Relaxed structures from a DFT study of Mo(PF3)3 adsorbed on Mo/N-terminated β-Mo2N(001)

They can include metastable forms and reference structures, such as a clean host or a free molecule. Learned potentials proposed many of the starting structures, and made any amorphous part.

A slab (F9Mo109N54P3), relaxed in rev-vdW-DF2 with the first 108 atoms held:
175
Lattice="12.7318 0 0 0 12.7318 0 0 0 27.5" pbc="T T F"
Mo 2.132 0 6
Mo 6.376 0 6
Mo 10.62 0 6
Mo 2.132 4.244 6
Mo 6.376 4.244 6
Mo 10.62 4.244 6
Mo 2.132 8.488 6
Mo 6.376 8.488 6
Mo 10.62 8.488 6
N 0.01 0 6.094
N 4.254 0 6.094
N 8.498 0 6.094
N 0.01 4.244 6.094
N 4.254 4.244 6.094
N 8.498 4.244 6.094
N 0.01 8.488 6.094
N 4.254 8.488 6.094
N 8.498 8.488 6.094
Mo 0.01 2.122 6.189
Mo 4.254 2.122 6.189
Mo 8.498 2.122 6.189
Mo 0.01 6.366 6.189
Mo 4.254 6.366 6.189
Mo 8.498 6.366 6.189
Mo 0.01 10.61 6.189
Mo 4.254 10.61 6.189
Mo 8.498 10.61 6.189
Mo 2.132 2.122 7.997
Mo 6.376 2.122 7.997
Mo 10.62 2.122 7.997
Mo 2.132 6.366 7.997
Mo 6.376 6.366 7.997
Mo 10.62 6.366 7.997
Mo 2.132 10.61 7.997
Mo 6.376 10.61 7.997
Mo 10.62 10.61 7.997
N 2.132 0 8.091
N 6.376 0 8.091
N 10.62 0 8.091
N 2.132 4.244 8.091
N 6.376 4.244 8.091
N 10.62 4.244 8.091
N 2.132 8.488 8.091
N 6.376 8.488 8.091
N 10.62 8.488 8.091
Mo 0.01 0 8.185
Mo 4.254 0 8.185
Mo 8.498 0 8.185
Mo 0.01 4.244 8.185
Mo 4.254 4.244 8.185
Mo 8.498 4.244 8.185
Mo 0.01 8.488 8.185
Mo 4.254 8.488 8.185
Mo 8.498 8.488 8.185
Mo 0.01 2.122 9.993
Mo 4.254 2.122 9.993
Mo 8.498 2.122 9.993
Mo 0.01 6.366 9.993
Mo 4.254 6.366 9.993
Mo 8.498 6.366 9.993
Mo 0.01 10.61 9.993
Mo 4.254 10.61 9.993
Mo 8.498 10.61 9.993
N 2.132 2.122 10.088
N 6.376 2.122 10.088
N 10.62 2.122 10.088
N 2.132 6.366 10.088
N 6.376 6.366 10.088
N 10.62 6.366 10.088
N 2.132 10.61 10.088
N 6.376 10.61 10.088
N 10.62 10.61 10.088
Mo 2.132 0 10.182
Mo 6.376 0 10.182
Mo 10.62 0 10.182
Mo 2.132 4.244 10.182
Mo 6.376 4.244 10.182
Mo 10.62 4.244 10.182
Mo 2.132 8.488 10.182
Mo 6.376 8.488 10.182
Mo 10.62 8.488 10.182
Mo 0.01 0 11.99
Mo 4.254 0 11.99
Mo 8.498 0 11.99
Mo 0.01 4.244 11.99
Mo 4.254 4.244 11.99
Mo 8.498 4.244 11.99
Mo 0.01 8.488 11.99
Mo 4.254 8.488 11.99
Mo 8.498 8.488 11.99
N 0.01 2.122 12.084
N 4.254 2.122 12.084
N 8.498 2.122 12.084
N 0.01 6.366 12.084
N 4.254 6.366 12.084
N 8.498 6.366 12.084
N 0.01 10.61 12.084
N 4.254 10.61 12.084
N 8.498 10.61 12.084
Mo 2.132 2.122 12.178
Mo 6.376 2.122 12.178
Mo 10.62 2.122 12.178
Mo 2.132 6.366 12.178
Mo 6.376 6.366 12.178
Mo 10.62 6.366 12.178
Mo 2.132 10.61 12.178
Mo 6.376 10.61 12.178
Mo 10.62 10.61 12.178
N 8.494 0.004 14.047
Mo 10.619 4.242 13.987
N 0.014 12.73 14.041
N 4.253 0.006 14.069
N 0.012 4.247 14.063
N 4.256 4.247 14.072
N 8.5 4.249 14.069
N 0.011 8.495 14.059
N 4.255 8.489 14.061
N 8.499 8.493 14.059
Mo 10.621 8.506 14.144
Mo 10.623 12.684 14.071
Mo 2.118 0.004 14.162
Mo 6.376 0.022 14.164
Mo 0.068 2.131 14.249
Mo 8.452 2.135 14.249
Mo 2.12 4.24 14.172
Mo 6.39 4.24 14.176
Mo 2.131 8.487 14.151
Mo 6.375 8.476 14.154
Mo 4.26 2.127 14.275
Mo 0.022 6.368 14.257
Mo 4.262 6.374 14.263
Mo 8.488 6.371 14.258
Mo -0.001 10.626 14.277
Mo 4.242 10.615 14.262
Mo 8.52 10.615 14.265
Mo 10.623 2.101 15.896
Mo 8.471 0.003 16.041
Mo 2.166 2.131 15.97
Mo 6.365 2.126 15.987
N 10.629 4.298 16.032
Mo 2.136 6.372 15.967
Mo 6.378 6.38 15.977
Mo 10.62 6.369 15.96
Mo 2.144 10.61 15.971
Mo 6.373 10.606 15.958
Mo 10.617 10.619 15.971
Mo 0 0.071 16.074
Mo 0.072 4.28 16.083
Mo 4.253 4.275 16.063
Mo 8.428 4.262 16.1
Mo 4.247 8.523 16.059
Mo 8.507 8.504 16.054
Mo 12.727 8.49 16.053
Mo 4.257 12.708 16.066
N 10.6 12.723 16.206
N 2.128 0.006 16.317
N 6.367 0.003 16.336
N 2.122 8.485 16.318
N 6.377 8.491 16.318
N 10.618 8.51 16.316
N 2.163 4.249 16.368
N 6.343 4.253 16.366
Mo 10.52 3.749 18.025
F 12.437 0.77 18.309
P 11.177 1.769 18.929
F 10.183 0.525 19.097
F 7.507 2.68 19.157
P 8.668 3.763 19.404
F 0.785 4.736 19.396
P 11.929 4.917 19.462
F 11.925 6.514 19.452
F 7.701 5.025 19.55
F 11.796 1.652 20.39
F 8.804 3.483 20.963
F 11.822 4.753 21.036

A slab (F9Mo109N54P3), relaxed in rev-vdW-DF2 with the first 108 atoms held:
175
Lattice="12.7318 0 0 0 12.7318 0 0 0 27.5" pbc="T T F"
Mo 2.132 0 6
Mo 6.376 0 6
Mo 10.62 0 6
Mo 2.132 4.244 6
Mo 6.376 4.244 6
Mo 10.62 4.244 6
Mo 2.132 8.488 6
Mo 6.376 8.488 6
Mo 10.62 8.488 6
N 0.01 0 6.094
N 4.254 0 6.094
N 8.498 0 6.094
N 0.01 4.244 6.094
N 4.254 4.244 6.094
N 8.498 4.244 6.094
N 0.01 8.488 6.094
N 4.254 8.488 6.094
N 8.498 8.488 6.094
Mo 0.01 2.122 6.189
Mo 4.254 2.122 6.189
Mo 8.498 2.122 6.189
Mo 0.01 6.366 6.189
Mo 4.254 6.366 6.189
Mo 8.498 6.366 6.189
Mo 0.01 10.61 6.189
Mo 4.254 10.61 6.189
Mo 8.498 10.61 6.189
Mo 2.132 2.122 7.997
Mo 6.376 2.122 7.997
Mo 10.62 2.122 7.997
Mo 2.132 6.366 7.997
Mo 6.376 6.366 7.997
Mo 10.62 6.366 7.997
Mo 2.132 10.61 7.997
Mo 6.376 10.61 7.997
Mo 10.62 10.61 7.997
N 2.132 0 8.091
N 6.376 0 8.091
N 10.62 0 8.091
N 2.132 4.244 8.091
N 6.376 4.244 8.091
N 10.62 4.244 8.091
N 2.132 8.488 8.091
N 6.376 8.488 8.091
N 10.62 8.488 8.091
Mo 0.01 0 8.185
Mo 4.254 0 8.185
Mo 8.498 0 8.185
Mo 0.01 4.244 8.185
Mo 4.254 4.244 8.185
Mo 8.498 4.244 8.185
Mo 0.01 8.488 8.185
Mo 4.254 8.488 8.185
Mo 8.498 8.488 8.185
Mo 0.01 2.122 9.993
Mo 4.254 2.122 9.993
Mo 8.498 2.122 9.993
Mo 0.01 6.366 9.993
Mo 4.254 6.366 9.993
Mo 8.498 6.366 9.993
Mo 0.01 10.61 9.993
Mo 4.254 10.61 9.993
Mo 8.498 10.61 9.993
N 2.132 2.122 10.088
N 6.376 2.122 10.088
N 10.62 2.122 10.088
N 2.132 6.366 10.088
N 6.376 6.366 10.088
N 10.62 6.366 10.088
N 2.132 10.61 10.088
N 6.376 10.61 10.088
N 10.62 10.61 10.088
Mo 2.132 0 10.182
Mo 6.376 0 10.182
Mo 10.62 0 10.182
Mo 2.132 4.244 10.182
Mo 6.376 4.244 10.182
Mo 10.62 4.244 10.182
Mo 2.132 8.488 10.182
Mo 6.376 8.488 10.182
Mo 10.62 8.488 10.182
Mo 0.01 0 11.99
Mo 4.254 0 11.99
Mo 8.498 0 11.99
Mo 0.01 4.244 11.99
Mo 4.254 4.244 11.99
Mo 8.498 4.244 11.99
Mo 0.01 8.488 11.99
Mo 4.254 8.488 11.99
Mo 8.498 8.488 11.99
N 0.01 2.122 12.084
N 4.254 2.122 12.084
N 8.498 2.122 12.084
N 0.01 6.366 12.084
N 4.254 6.366 12.084
N 8.498 6.366 12.084
N 0.01 10.61 12.084
N 4.254 10.61 12.084
N 8.498 10.61 12.084
Mo 2.132 2.122 12.178
Mo 6.376 2.122 12.178
Mo 10.62 2.122 12.178
Mo 2.132 6.366 12.178
Mo 6.376 6.366 12.178
Mo 10.62 6.366 12.178
Mo 2.132 10.61 12.178
Mo 6.376 10.61 12.178
Mo 10.62 10.61 12.178
Mo 10.62 0.003 13.989
N 0.014 4.24 14.047
N 8.494 4.246 14.041
N 4.255 4.238 14.07
Mo 10.617 4.292 14.07
N 0.009 8.483 14.059
N 4.253 8.486 14.061
N 8.497 8.481 14.059
Mo 10.619 8.47 14.143
N 0.008 12.726 14.069
N 4.251 12.729 14.072
N 8.496 12.729 14.063
Mo 2.118 0.004 14.176
Mo 6.388 0.004 14.171
Mo 0.056 2.109 14.249
Mo 8.44 2.113 14.249
Mo 2.131 4.222 14.164
Mo 6.391 4.239 14.162
Mo 2.133 8.5 14.154
Mo 6.377 8.489 14.151
Mo 4.248 2.117 14.275
Mo 8.509 6.35 14.277
Mo 4.266 6.361 14.262
Mo 12.72 6.361 14.265
Mo 0.02 10.605 14.258
Mo 4.247 10.602 14.263
Mo 8.486 10.608 14.257
Mo 10.617 2.144 15.896
Mo 2.144 2.118 15.987
Mo 6.342 2.113 15.971
Mo 0.037 4.24 16.041
Mo 2.135 6.37 15.957
Mo 6.364 6.366 15.971
Mo 10.624 6.357 15.971
Mo 2.13 10.596 15.977
Mo 6.372 10.604 15.968
Mo 10.62 10.607 15.959
N 10.61 12.678 16.034
Mo 8.507 4.173 16.075
Mo 4.251 4.267 16.066
Mo 0 8.472 16.054
Mo 4.261 8.453 16.059
Mo 8.512 8.485 16.053
Mo 0.078 12.714 16.1
Mo 4.254 12.7 16.063
Mo 8.435 12.695 16.083
N 10.639 4.253 16.204
N 2.141 4.241 16.336
N 6.379 4.238 16.317
N 2.131 8.485 16.318
N 6.386 8.49 16.318
N 10.622 8.466 16.316
N 2.164 12.723 16.367
N 6.344 12.727 16.367
Mo 10.71 0.497 18.026
F 8.801 3.48 18.307
P 10.062 2.481 18.927
F 11.057 3.725 19.09
F 0.99 1.55 19.175
P 12.555 0.473 19.416
F 9.272 10.479 19.449
F 7.7 12.275 19.389
P 9.286 12.076 19.458
F 0.783 11.937 19.562
F 9.447 2.604 20.39
F 12.413 0.749 20.974
F 9.391 12.238 21.033

A slab (F9Mo109N54P3), relaxed in rev-vdW-DF2 with the first 108 atoms held:
175
Lattice="12.7318 0 0 0 12.7318 0 0 0 27.5" pbc="T T F"
Mo 2.132 0 6
Mo 6.376 0 6
Mo 10.62 0 6
Mo 2.132 4.244 6
Mo 6.376 4.244 6
Mo 10.62 4.244 6
Mo 2.132 8.488 6
Mo 6.376 8.488 6
Mo 10.62 8.488 6
N 0.01 0 6.094
N 4.254 0 6.094
N 8.498 0 6.094
N 0.01 4.244 6.094
N 4.254 4.244 6.094
N 8.498 4.244 6.094
N 0.01 8.488 6.094
N 4.254 8.488 6.094
N 8.498 8.488 6.094
Mo 0.01 2.122 6.189
Mo 4.254 2.122 6.189
Mo 8.498 2.122 6.189
Mo 0.01 6.366 6.189
Mo 4.254 6.366 6.189
Mo 8.498 6.366 6.189
Mo 0.01 10.61 6.189
Mo 4.254 10.61 6.189
Mo 8.498 10.61 6.189
Mo 2.132 2.122 7.997
Mo 6.376 2.122 7.997
Mo 10.62 2.122 7.997
Mo 2.132 6.366 7.997
Mo 6.376 6.366 7.997
Mo 10.62 6.366 7.997
Mo 2.132 10.61 7.997
Mo 6.376 10.61 7.997
Mo 10.62 10.61 7.997
N 2.132 0 8.091
N 6.376 0 8.091
N 10.62 0 8.091
N 2.132 4.244 8.091
N 6.376 4.244 8.091
N 10.62 4.244 8.091
N 2.132 8.488 8.091
N 6.376 8.488 8.091
N 10.62 8.488 8.091
Mo 0.01 0 8.185
Mo 4.254 0 8.185
Mo 8.498 0 8.185
Mo 0.01 4.244 8.185
Mo 4.254 4.244 8.185
Mo 8.498 4.244 8.185
Mo 0.01 8.488 8.185
Mo 4.254 8.488 8.185
Mo 8.498 8.488 8.185
Mo 0.01 2.122 9.993
Mo 4.254 2.122 9.993
Mo 8.498 2.122 9.993
Mo 0.01 6.366 9.993
Mo 4.254 6.366 9.993
Mo 8.498 6.366 9.993
Mo 0.01 10.61 9.993
Mo 4.254 10.61 9.993
Mo 8.498 10.61 9.993
N 2.132 2.122 10.088
N 6.376 2.122 10.088
N 10.62 2.122 10.088
N 2.132 6.366 10.088
N 6.376 6.366 10.088
N 10.62 6.366 10.088
N 2.132 10.61 10.088
N 6.376 10.61 10.088
N 10.62 10.61 10.088
Mo 2.132 0 10.182
Mo 6.376 0 10.182
Mo 10.62 0 10.182
Mo 2.132 4.244 10.182
Mo 6.376 4.244 10.182
Mo 10.62 4.244 10.182
Mo 2.132 8.488 10.182
Mo 6.376 8.488 10.182
Mo 10.62 8.488 10.182
Mo 0.01 0 11.99
Mo 4.254 0 11.99
Mo 8.498 0 11.99
Mo 0.01 4.244 11.99
Mo 4.254 4.244 11.99
Mo 8.498 4.244 11.99
Mo 0.01 8.488 11.99
Mo 4.254 8.488 11.99
Mo 8.498 8.488 11.99
N 0.01 2.122 12.084
N 4.254 2.122 12.084
N 8.498 2.122 12.084
N 0.01 6.366 12.084
N 4.254 6.366 12.084
N 8.498 6.366 12.084
N 0.01 10.61 12.084
N 4.254 10.61 12.084
N 8.498 10.61 12.084
Mo 2.132 2.122 12.178
Mo 6.376 2.122 12.178
Mo 10.62 2.122 12.178
Mo 2.132 6.366 12.178
Mo 6.376 6.366 12.178
Mo 10.62 6.366 12.178
Mo 2.132 10.61 12.178
Mo 6.376 10.61 12.178
Mo 10.62 10.61 12.178
N 0.014 8.486 14.041
N 8.494 8.492 14.048
Mo 10.619 12.73 13.987
N 0.012 0.003 14.063
N 4.256 0.003 14.072
N 8.5 0.005 14.069
N 4.255 4.245 14.061
N 8.499 4.248 14.059
N 0.011 4.251 14.059
Mo 10.621 4.263 14.144
Mo 10.622 8.44 14.072
N 4.253 8.494 14.069
Mo 2.131 4.243 14.151
Mo 6.375 4.232 14.154
Mo 2.118 8.492 14.162
Mo 6.376 8.51 14.164
Mo 0.068 10.619 14.249
Mo 8.452 10.622 14.249
Mo 2.12 12.728 14.171
Mo 6.39 12.728 14.175
Mo 0.022 2.124 14.257
Mo 4.261 2.13 14.263
Mo 8.488 2.127 14.258
Mo -0.001 6.382 14.277
Mo 4.242 6.371 14.262
Mo 8.521 6.371 14.265
Mo 4.26 10.615 14.275
Mo 10.623 10.589 15.895
N 10.63 0.053 16.031
Mo 2.136 2.128 15.968
Mo 6.378 2.136 15.977
Mo 10.62 2.124 15.96
Mo 2.143 6.366 15.971
Mo 6.373 6.362 15.958
Mo 10.617 6.375 15.972
Mo 8.472 8.491 16.041
Mo 2.166 10.619 15.97
Mo 6.365 10.614 15.987
Mo 0.072 0.036 16.082
Mo 4.253 0.032 16.063
Mo 8.428 0.018 16.1
Mo 12.727 4.246 16.053
Mo 4.247 4.279 16.059
Mo 8.507 4.26 16.054
Mo 4.257 8.464 16.066
Mo -0.001 8.559 16.075
N 10.6 8.479 16.207
N 2.122 4.242 16.318
N 6.377 4.247 16.318
N 10.617 4.266 16.316
N 2.128 8.493 16.316
N 6.367 8.491 16.336
N 2.163 0.005 16.368
N 6.342 0.009 16.366
Mo 10.518 12.24 18.024
F 12.437 9.261 18.309
P 11.178 10.26 18.93
F 10.184 9.017 19.099
F 7.506 11.172 19.16
F 0.782 0.519 19.383
P 8.667 12.255 19.404
P 11.925 0.682 19.459
F 7.7 0.786 19.548
F 11.903 2.279 19.456
F 11.799 10.144 20.391
F 11.829 0.511 21.033
F 8.804 11.979 20.963

A slab (F9Mo109N54P3), relaxed in rev-vdW-DF2 with the first 108 atoms held:
175
Lattice="12.7318 0 0 0 12.7318 0 0 0 27.5" pbc="T T F"
Mo 2.132 0 6
Mo 6.376 0 6
Mo 10.62 0 6
Mo 2.132 4.244 6
Mo 6.376 4.244 6
Mo 10.62 4.244 6
Mo 2.132 8.488 6
Mo 6.376 8.488 6
Mo 10.62 8.488 6
N 0.01 0 6.094
N 4.254 0 6.094
N 8.498 0 6.094
N 0.01 4.244 6.094
N 4.254 4.244 6.094
N 8.498 4.244 6.094
N 0.01 8.488 6.094
N 4.254 8.488 6.094
N 8.498 8.488 6.094
Mo 0.01 2.122 6.189
Mo 4.254 2.122 6.189
Mo 8.498 2.122 6.189
Mo 0.01 6.366 6.189
Mo 4.254 6.366 6.189
Mo 8.498 6.366 6.189
Mo 0.01 10.61 6.189
Mo 4.254 10.61 6.189
Mo 8.498 10.61 6.189
Mo 2.132 2.122 7.997
Mo 6.376 2.122 7.997
Mo 10.62 2.122 7.997
Mo 2.132 6.366 7.997
Mo 6.376 6.366 7.997
Mo 10.62 6.366 7.997
Mo 2.132 10.61 7.997
Mo 6.376 10.61 7.997
Mo 10.62 10.61 7.997
N 2.132 0 8.091
N 6.376 0 8.091
N 10.62 0 8.091
N 2.132 4.244 8.091
N 6.376 4.244 8.091
N 10.62 4.244 8.091
N 2.132 8.488 8.091
N 6.376 8.488 8.091
N 10.62 8.488 8.091
Mo 0.01 0 8.185
Mo 4.254 0 8.185
Mo 8.498 0 8.185
Mo 0.01 4.244 8.185
Mo 4.254 4.244 8.185
Mo 8.498 4.244 8.185
Mo 0.01 8.488 8.185
Mo 4.254 8.488 8.185
Mo 8.498 8.488 8.185
Mo 0.01 2.122 9.993
Mo 4.254 2.122 9.993
Mo 8.498 2.122 9.993
Mo 0.01 6.366 9.993
Mo 4.254 6.366 9.993
Mo 8.498 6.366 9.993
Mo 0.01 10.61 9.993
Mo 4.254 10.61 9.993
Mo 8.498 10.61 9.993
N 2.132 2.122 10.088
N 6.376 2.122 10.088
N 10.62 2.122 10.088
N 2.132 6.366 10.088
N 6.376 6.366 10.088
N 10.62 6.366 10.088
N 2.132 10.61 10.088
N 6.376 10.61 10.088
N 10.62 10.61 10.088
Mo 2.132 0 10.182
Mo 6.376 0 10.182
Mo 10.62 0 10.182
Mo 2.132 4.244 10.182
Mo 6.376 4.244 10.182
Mo 10.62 4.244 10.182
Mo 2.132 8.488 10.182
Mo 6.376 8.488 10.182
Mo 10.62 8.488 10.182
Mo 0.01 0 11.99
Mo 4.254 0 11.99
Mo 8.498 0 11.99
Mo 0.01 4.244 11.99
Mo 4.254 4.244 11.99
Mo 8.498 4.244 11.99
Mo 0.01 8.488 11.99
Mo 4.254 8.488 11.99
Mo 8.498 8.488 11.99
N 0.01 2.122 12.084
N 4.254 2.122 12.084
N 8.498 2.122 12.084
N 0.01 6.366 12.084
N 4.254 6.366 12.084
N 8.498 6.366 12.084
N 0.01 10.61 12.084
N 4.254 10.61 12.084
N 8.498 10.61 12.084
Mo 2.132 2.122 12.178
Mo 6.376 2.122 12.178
Mo 10.62 2.122 12.178
Mo 2.132 6.366 12.178
Mo 6.376 6.366 12.178
Mo 10.62 6.366 12.178
Mo 2.132 10.61 12.178
Mo 6.376 10.61 12.178
Mo 10.62 10.61 12.178
N 4.25 4.248 14.048
N 8.502 4.242 14.041
Mo 6.375 8.486 13.986
N 0.011 0.001 14.061
N 4.255 0.005 14.059
Mo 6.377 0.018 14.144
N 8.499 0.007 14.059
N 0.009 4.25 14.069
Mo 6.379 4.196 14.072
N 0.013 8.49 14.072
N 4.256 8.493 14.068
N 8.5 8.491 14.064
Mo 10.619 -0.001 14.15
Mo 10.606 4.248 14.162
Mo 2.132 4.267 14.164
Mo 4.209 6.378 14.249
Mo 8.556 6.375 14.248
Mo 2.146 8.484 14.175
Mo 10.608 8.483 14.172
Mo 2.131 12.72 14.154
Mo 4.277 2.127 14.266
Mo 8.487 2.138 14.277
Mo 12.73 2.127 14.262
Mo 0.016 6.371 14.275
Mo 0.018 10.618 14.263
Mo 4.244 10.615 14.258
Mo 8.51 10.611 14.257
Mo 6.38 6.345 15.895
Mo 2.129 2.119 15.957
Mo 6.374 2.131 15.972
Mo 10.632 2.122 15.971
Mo 4.228 4.247 16.041
Mo 2.121 6.37 15.987
Mo 10.654 6.375 15.97
N 6.385 8.54 16.031
Mo 2.134 10.624 15.977
Mo 6.376 10.612 15.96
Mo 10.624 10.616 15.967
Mo 0.002 0.035 16.059
Mo 4.263 0.016 16.054
Mo 8.483 0.002 16.053
Mo 0.012 4.22 16.066
Mo 8.487 4.315 16.074
Mo 0.008 8.519 16.063
Mo 4.183 8.506 16.099
Mo 8.559 8.523 16.082
N 6.356 4.235 16.207
N 2.133 0.003 16.318
N 6.373 0.021 16.316
N 2.123 4.247 16.335
N 10.616 4.249 16.316
N 10.609 12.729 16.318
N 2.098 8.497 16.366
N 10.65 8.493 16.369
Mo 6.27 7.997 18.024
F 8.194 5.021 18.309
P 6.935 6.019 18.929
F 5.942 4.775 19.101
F 3.255 6.916 19.142
P 4.413 8.001 19.396
F 9.257 9.021 19.39
P 7.667 9.179 19.461
F 3.441 9.26 19.543
F 7.64 10.775 19.456
F 7.557 5.905 20.39
F 4.544 7.717 20.954
F 7.567 9.009 21.035
